Relaxed structures: I4/mmm CaO2(001) on Pc Ag2ZnSiS4(010)

10 cells of CaO2(001) on 2 of Ag2ZnSiS4(010), with [100] along [100]; the film is strained by −2.1% and −4.1% in the plane and +3.2% along its normal. The learned potential PET-MAD placed the film on the substrate, for up to three pairs of terminations. DFT then relaxed up to 6 Å on each side of the interface, with the rest of the substrate held and the rest of the film rigid, and the same atoms of each slab alone.

The interface (24 Ag, 60 Ca, 120 O, 48 S, 12 Si and 12 Zn atoms), relaxed in r2SCAN+rVV10:
276
Lattice="6.4021 0 0 -0.1298 15.7153 0 0 0 51.84" pbc="T T F"
S 3.693 6.219 6.531
S 3.628 14.077 6.531
S 4.041 1.838 6.855
S 3.976 9.695 6.855
Ag 5.93 5.83 7.41
Ag 5.865 13.687 7.41
S 1.083 0.064 7.458
S 1.018 7.921 7.458
Zn 6.156 1.883 7.596
Zn 6.091 9.741 7.596
Si 3.239 0.031 7.67
Si 3.174 7.889 7.67
Ag 3.35 4.118 7.884
Ag 3.285 11.976 7.884
S 0.747 3.829 8.228
S 0.682 11.687 8.228
Ag -0.065 7.834 9.811
S 3.788 7.838 9.757
Ag -0.13 15.692 9.811
S 3.723 15.696 9.757
Si 0.008 3.986 10.234
Si -0.057 11.844 10.234
S 4.279 4.074 10.303
S 4.214 11.932 10.303
Zn 3.191 5.993 11.009
Zn 3.127 13.851 11.009
Ag 3.086 1.981 11.068
S 0.851 5.757 11.059
Ag 3.022 9.839 11.068
S 0.786 13.615 11.059
S 0.596 2.172 11.204
S 0.531 10.03 11.204
S 3.778 6.128 13.28
S 3.713 13.986 13.28
S 4.054 1.79 13.437
Ag 6.261 5.905 13.414
S 3.99 9.647 13.437
Ag 6.196 13.762 13.414
Zn 6.378 2.027 13.453
Zn 6.313 9.884 13.453
S 1.091 0.139 14.205
S 1.026 7.997 14.205
Si 3.217 0.037 14.305
Si 3.152 7.895 14.305
Ag 3.169 3.929 14.509
Ag 3.104 11.786 14.509
S 0.648 3.872 14.681
S 0.583 11.729 14.681
S 3.817 7.801 16.331
S 3.752 15.658 16.331
Ag 0 0 16.503
Ag -0.065 7.858 16.503
Si -0.017 3.966 16.707
Si -0.082 11.823 16.707
S 4.26 4.068 16.806
S 4.195 11.926 16.806
Ag 3.092 1.976 17.597
S 0.821 5.719 17.575
Zn 3.145 5.956 17.559
Ag 3.027 9.834 17.597
S 0.756 13.576 17.575
Zn 3.08 13.813 17.559
S 0.61 2.199 17.731
S 0.545 10.057 17.731
S 3.733 6.116 19.833
S 3.674 13.97 19.821
Ag 6.222 6.042 19.907
Ag 6.144 13.817 19.928
S 4.06 1.848 19.979
Zn -0.009 2.113 19.988
S 3.988 9.682 19.987
Zn -0.068 9.906 19.997
S 1.105 0.184 20.59
Si 3.215 0.07 20.787
Si 3.153 7.916 20.831
S 1.023 8.038 20.832
Ag 3.147 3.909 21.245
S 0.598 3.976 21.175
S 0.531 11.794 21.182
Ag 3.076 11.763 21.216
S 3.888 7.746 22.849
S 3.731 15.629 22.823
Ag 6.25 15.631 22.846
Si 0.003 3.867 23.243
Si -0.086 11.816 23.247
Ag 0.051 7.85 23.271
Zn 2.931 5.8 23.516
S 4.17 11.846 23.544
Zn 2.841 13.653 23.478
S 4.265 3.991 23.572
Ag 2.871 1.979 23.823
Ag 2.804 9.752 23.816
S 0.472 2.049 24.142
S 0.688 13.621 24.091
S 0.804 5.604 24.202
S 0.459 10.121 24.319
O 2.38 0.004 26.478
O 5.352 15.707 26.542
O 2.355 3.173 26.573
O 5.455 3.171 26.643
O 2.275 12.557 26.599
O 5.371 12.552 26.611
O 2.307 6.324 26.668
O 5.458 6.321 26.674
O 2.277 9.391 26.65
O 5.421 9.391 26.729
Ca 0.71 1.584 27.175
Ca 0.612 14.135 27.204
Ca 0.696 4.726 27.297
Ca 0.636 10.989 27.273
Ca 3.924 1.571 27.485
Ca 3.898 4.711 27.524
Ca 3.845 11.006 27.522
Ca 3.821 14.145 27.509
Ca 0.663 7.859 27.56
Ca 3.871 7.856 27.584
O 2.287 0.001 27.991
O 5.581 0.006 28.053
O 2.273 3.123 28.084
O 5.545 3.14 28.149
O 2.196 12.578 28.108
O 5.475 12.584 28.118
O 2.271 6.264 28.175
O 5.496 6.264 28.182
O 2.247 9.449 28.162
O 5.465 9.45 28.232
O 0.725 1.567 30.056
O 3.905 1.563 30.056
O 0.694 4.728 30.06
O 3.885 4.719 30.062
O 0.67 7.859 30.067
O 3.856 7.86 30.067
O 0.642 11.008 30.06
O 3.829 11.018 30.062
O 0.613 14.162 30.056
O 3.807 14.165 30.057
Ca 5.54 0.008 30.812
Ca 2.293 3.145 30.806
Ca 5.514 3.143 30.755
Ca 2.273 6.285 30.825
Ca 5.481 6.285 30.83
Ca 2.246 9.444 30.836
Ca 5.454 9.443 30.781
Ca 2.213 12.584 30.786
Ca 5.435 12.582 30.796
Ca 2.317 0.007 30.854
O 0.715 1.577 31.56
O 3.916 1.577 31.56
O 0.689 4.72 31.56
O 3.89 4.72 31.56
O 0.663 7.863 31.56
O 3.864 7.863 31.56
O 0.637 11.006 31.56
O 3.838 11.006 31.56
O 0.611 14.149 31.56
O 3.813 14.149 31.56
O 2.328 0.005 33.468
O 5.529 0.005 33.468
O 2.302 3.148 33.468
O 5.503 3.148 33.468
O 2.276 6.291 33.468
O 5.477 6.291 33.468
O 2.25 9.435 33.468
O 5.451 9.435 33.468
O 2.224 12.578 33.468
O 5.425 12.578 33.468
Ca 0.715 1.577 34.224
Ca 3.916 1.577 34.224
Ca 0.689 4.721 34.224
Ca 3.89 4.721 34.224
Ca 0.663 7.864 34.224
Ca 3.864 7.864 34.224
Ca 0.637 11.007 34.224
Ca 3.838 11.007 34.224
Ca 0.611 14.15 34.224
Ca 3.812 14.15 34.224
O 2.329 0.005 34.982
O 5.53 0.005 34.982
O 2.303 3.149 34.982
O 5.504 3.149 34.982
O 2.277 6.292 34.982
O 5.478 6.292 34.982
O 2.251 9.435 34.982
O 5.452 9.435 34.982
O 2.225 12.578 34.982
O 5.426 12.578 34.982
O 0.715 1.577 36.89
O 3.916 1.577 36.89
O 0.689 4.72 36.89
O 3.89 4.72 36.89
O 0.663 7.863 36.89
O 3.864 7.863 36.89
O 0.637 11.006 36.89
O 3.838 11.006 36.89
O 0.611 14.149 36.89
O 3.812 14.149 36.89
Ca 2.329 0.006 37.646
Ca 5.53 0.006 37.646
Ca 2.303 3.149 37.646
Ca 5.504 3.149 37.646
Ca 2.277 6.292 37.646
Ca 5.478 6.292 37.646
Ca 2.251 9.435 37.646
Ca 5.452 9.435 37.646
Ca 2.225 12.578 37.646
Ca 5.426 12.578 37.646
O 0.715 1.577 38.405
O 3.916 1.577 38.405
O 0.689 4.72 38.405
O 3.89 4.72 38.405
O 0.663 7.863 38.405
O 3.864 7.863 38.405
O 0.637 11.006 38.405
O 3.838 11.006 38.405
O 0.611 14.149 38.405
O 3.813 14.149 38.405
O 2.328 0.005 40.312
O 5.529 0.005 40.312
O 2.302 3.148 40.312
O 5.503 3.148 40.312
O 2.276 6.291 40.312
O 5.477 6.291 40.312
O 2.25 9.435 40.312
O 5.451 9.435 40.312
O 2.224 12.578 40.312
O 5.425 12.578 40.312
Ca 0.713 1.579 41.052
Ca 3.914 1.579 41.052
Ca 0.687 4.722 41.052
Ca 3.888 4.722 41.052
Ca 0.661 7.865 41.052
Ca 3.862 7.865 41.052
Ca 0.635 11.008 41.052
Ca 3.836 11.008 41.052
Ca 0.609 14.151 41.052
Ca 3.81 14.151 41.052
O 2.326 0.01 41.82
O 5.527 0.01 41.82
O 2.3 3.153 41.82
O 5.501 3.153 41.82
O 2.274 6.296 41.82
O 5.475 6.296 41.82
O 2.248 9.439 41.82
O 5.449 9.439 41.82
O 2.223 12.582 41.82
O 5.423 12.582 41.82
O 0.717 1.565 43.76
O 3.918 1.565 43.76
O 0.691 4.708 43.76
O 3.892 4.708 43.76
O 0.665 7.851 43.76
O 3.866 7.851 43.76
O 0.639 10.994 43.76
O 3.84 10.994 43.76
O 0.613 14.137 43.76
O 3.814 14.137 43.76
Ca 2.306 3.138 44.46
Ca 5.507 3.138 44.46
Ca 2.28 6.281 44.46
Ca 5.481 6.281 44.46
Ca 2.254 9.424 44.46
Ca 5.455 9.424 44.46
Ca 2.228 12.567 44.46
Ca 5.429 12.567 44.46
Ca 2.202 15.71 44.46
Ca 5.403 15.71 44.46
O 0.719 1.565 45.276
O 3.92 1.565 45.276
O 0.693 4.708 45.276
O 3.894 4.708 45.276
O 0.668 7.852 45.276
O 3.868 7.852 45.276
O 0.641 10.995 45.276
O 3.842 10.995 45.276
O 0.616 14.138 45.276
O 3.817 14.138 45.276

The strained slab of I4/mmm CaO2(001) alone (60 Ca and 120 O atoms), relaxed in r2SCAN+rVV10:
180
Lattice="6.4021 0 0 -0.1298 15.7153 0 0 0 32" pbc="T T F"
O 2.326 0.002 6.691
O 5.527 0.002 6.691
O 2.3 3.145 6.691
O 5.501 3.145 6.691
O 2.274 6.288 6.691
O 5.475 6.288 6.691
O 2.248 9.431 6.691
O 5.449 9.431 6.691
O 2.222 12.575 6.691
O 5.423 12.575 6.691
Ca 0.712 1.573 7.493
Ca 3.914 1.573 7.493
Ca 0.686 4.716 7.493
Ca 3.887 4.716 7.493
Ca 0.66 7.859 7.493
Ca 3.862 7.859 7.493
Ca 0.635 11.002 7.493
Ca 3.836 11.002 7.493
Ca 0.609 14.146 7.493
Ca 3.81 14.146 7.493
O 2.326 0.001 8.202
O 5.527 0.001 8.202
O 2.3 3.144 8.202
O 5.501 3.144 8.202
O 2.274 6.288 8.202
O 5.475 6.288 8.202
O 2.248 9.431 8.202
O 5.449 9.431 8.202
O 2.222 12.574 8.202
O 5.423 12.574 8.202
O 0.711 1.58 10.124
O 3.912 1.58 10.124
O 0.685 4.723 10.124
O 3.886 4.723 10.124
O 0.659 7.866 10.124
O 3.86 7.866 10.124
O 0.633 11.009 10.124
O 3.834 11.009 10.124
O 0.607 14.152 10.124
O 3.808 14.152 10.124
Ca 2.324 0.008 10.863
Ca 5.525 0.008 10.863
Ca 2.299 3.151 10.863
Ca 5.5 3.151 10.863
Ca 2.273 6.294 10.863
Ca 5.474 6.294 10.863
Ca 2.247 9.437 10.863
Ca 5.448 9.437 10.863
Ca 2.221 12.58 10.863
Ca 5.422 12.58 10.863
O 0.712 1.578 11.624
O 3.913 1.578 11.624
O 0.686 4.721 11.624
O 3.887 4.721 11.624
O 0.66 7.865 11.624
O 3.861 7.865 11.624
O 0.634 11.008 11.624
O 3.835 11.008 11.624
O 0.608 14.151 11.624
O 3.809 14.151 11.624
O 2.324 0.007 13.532
O 5.525 0.007 13.532
O 2.298 3.15 13.532
O 5.499 3.15 13.532
O 2.272 6.293 13.532
O 5.473 6.293 13.532
O 2.247 9.436 13.532
O 5.447 9.436 13.532
O 2.22 12.579 13.532
O 5.421 12.579 13.532
Ca 0.711 1.579 14.288
Ca 3.912 1.579 14.288
Ca 0.685 4.722 14.288
Ca 3.886 4.722 14.288
Ca 0.659 7.865 14.288
Ca 3.861 7.865 14.288
Ca 0.633 11.008 14.288
Ca 3.834 11.008 14.288
Ca 0.608 14.151 14.288
Ca 3.809 14.151 14.288
O 2.325 0.007 15.046
O 5.526 0.007 15.046
O 2.299 3.15 15.046
O 5.5 3.15 15.046
O 2.273 6.293 15.046
O 5.474 6.293 15.046
O 2.247 9.436 15.046
O 5.448 9.436 15.046
O 2.221 12.579 15.046
O 5.422 12.579 15.046
O 0.711 1.578 16.954
O 3.912 1.578 16.954
O 0.685 4.721 16.954
O 3.886 4.721 16.954
O 0.659 7.864 16.954
O 3.86 7.864 16.954
O 0.633 11.007 16.954
O 3.834 11.007 16.954
O 0.607 14.15 16.954
O 3.808 14.15 16.954
Ca 2.325 0.007 17.71
Ca 5.526 0.007 17.71
Ca 2.299 3.15 17.71
Ca 5.5 3.15 17.71
Ca 2.273 6.293 17.71
Ca 5.474 6.293 17.71
Ca 2.247 9.436 17.71
Ca 5.448 9.436 17.71
Ca 2.221 12.58 17.71
Ca 5.422 12.58 17.71
O 0.712 1.578 18.469
O 3.913 1.578 18.469
O 0.686 4.721 18.469
O 3.887 4.721 18.469
O 0.66 7.865 18.469
O 3.861 7.865 18.469
O 0.634 11.008 18.469
O 3.835 11.008 18.469
O 0.608 14.151 18.469
O 3.809 14.151 18.469
O 2.324 0.007 20.376
O 5.525 0.007 20.376
O 2.298 3.15 20.376
O 5.499 3.15 20.376
O 2.272 6.293 20.376
O 5.473 6.293 20.376
O 2.247 9.436 20.376
O 5.447 9.436 20.376
O 2.22 12.579 20.376
O 5.421 12.579 20.376
Ca 0.709 1.58 21.116
Ca 3.91 1.58 21.116
Ca 0.683 4.723 21.116
Ca 3.884 4.723 21.116
Ca 0.657 7.866 21.116
Ca 3.858 7.866 21.116
Ca 0.631 11.009 21.116
Ca 3.832 11.009 21.116
Ca 0.605 14.152 21.116
Ca 3.806 14.152 21.116
O 2.323 0.011 21.884
O 5.524 0.011 21.884
O 2.297 3.154 21.884
O 5.498 3.154 21.884
O 2.271 6.297 21.884
O 5.472 6.297 21.884
O 2.245 9.44 21.884
O 5.446 9.44 21.884
O 2.219 12.584 21.884
O 5.42 12.584 21.884
O 0.713 1.566 23.823
O 3.914 1.566 23.823
O 0.687 4.709 23.823
O 3.888 4.709 23.823
O 0.661 7.852 23.823
O 3.862 7.852 23.823
O 0.636 10.995 23.823
O 3.837 10.995 23.823
O 0.61 14.138 23.823
O 3.811 14.138 23.823
Ca 2.302 3.139 24.524
Ca 5.503 3.139 24.524
Ca 2.276 6.282 24.524
Ca 5.477 6.282 24.524
Ca 2.25 9.425 24.524
Ca 5.451 9.425 24.524
Ca 2.224 12.568 24.524
Ca 5.425 12.568 24.524
Ca 2.198 15.711 24.524
Ca 5.399 15.711 24.524
O 0.716 1.567 25.34
O 3.917 1.567 25.34
O 0.69 4.71 25.34
O 3.891 4.71 25.34
O 0.664 7.853 25.34
O 3.865 7.853 25.34
O 0.638 10.996 25.34
O 3.839 10.996 25.34
O 0.612 14.139 25.34
O 3.813 14.139 25.34
